Relaxed structures: Al0.1875Ga0.8125As/AlAs on AlAs0.25P0.75(001)

Each layer is strained to the substrate's lattice, and an alloy is one quasirandom cell.

A superlattice of the two layers (Al28As48Ga20), relaxed in r2SCAN:
96
Lattice="7.798 0 0 0 7.798 0 0 0 34.7657" pbc="T T T"
Al 0 0 0.715
Ga 3.899 0 0.72
Ga 0 3.899 0.714
Ga 3.899 3.899 0.715
As 1.947 0 2.162
As 5.851 0 2.162
As 1.951 3.899 2.16
As 5.847 3.899 2.16
Ga 1.953 1.95 3.606
Ga 5.845 1.95 3.606
Ga 1.953 5.848 3.606
Ga 5.845 5.848 3.606
As 0 1.949 5.049
As 0 5.849 5.049
As 3.899 1.95 5.055
As 3.899 5.848 5.055
Al 0 0 6.493
Ga 3.899 0 6.503
Al 0 3.899 6.492
Ga 3.899 3.899 6.502
As 1.946 0 7.945
As 5.852 0 7.945
As 1.947 3.899 7.942
As 5.852 3.899 7.942
Ga 1.954 1.952 9.39
Ga 5.844 1.952 9.39
Ga 1.954 5.846 9.39
Ga 5.844 5.846 9.39
As 0 1.947 10.831
As 3.899 1.949 10.839
As 3.899 5.849 10.839
As 0 5.851 10.831
Al 0 0 12.278
Ga 3.899 0 12.285
Ga 0 3.899 12.275
Ga 3.899 3.899 12.281
As 1.946 0 13.725
As 5.852 0 13.725
As 1.949 3.899 13.724
As 5.849 3.899 13.724
Ga 1.952 1.95 15.17
Ga 5.846 1.95 15.17
Ga 1.952 5.848 15.17
Ga 5.846 5.848 15.17
As 0 1.95 16.617
As 3.899 1.95 16.62
As 0 5.848 16.617
As 3.899 5.848 16.62
Al 0 0 18.064
Al 3.899 0 18.065
Al 0 3.899 18.064
Al 3.899 3.899 18.066
As 1.949 0 19.517
As 5.849 0 19.517
As 1.949 3.899 19.517
As 5.849 3.899 19.517
Al 1.949 1.949 20.969
Al 5.849 1.949 20.969
Al 1.949 5.849 20.969
Al 5.849 5.849 20.969
As 0 1.95 22.421
As 3.899 1.95 22.42
As 0 5.848 22.421
As 3.899 5.848 22.42
Al 0 0 23.873
Al 3.899 0 23.873
Al 0 3.899 23.873
Al 3.899 3.899 23.873
As 1.949 0 25.325
As 5.848 0 25.325
As 1.95 3.899 25.325
As 5.848 3.899 25.325
Al 1.949 1.949 26.776
Al 5.848 1.949 26.776
Al 1.949 5.849 26.776
Al 5.848 5.849 26.776
As 0 1.95 28.229
As 3.899 1.949 28.228
As 0 5.849 28.229
As 3.899 5.849 28.228
Al 0 0 29.68
Al 3.899 0 29.681
Al 0 3.899 29.68
Al 3.899 3.899 29.679
As 1.949 0 31.133
As 5.849 0 31.133
As 1.95 3.899 31.131
As 5.847 3.899 31.131
Al 1.949 1.951 32.584
Al 5.849 1.951 32.584
Al 1.949 5.847 32.584
Al 5.849 5.847 32.584
As 0 1.946 34.032
As 3.899 1.949 34.032
As 3.899 5.849 34.032
As 0 5.852 34.032
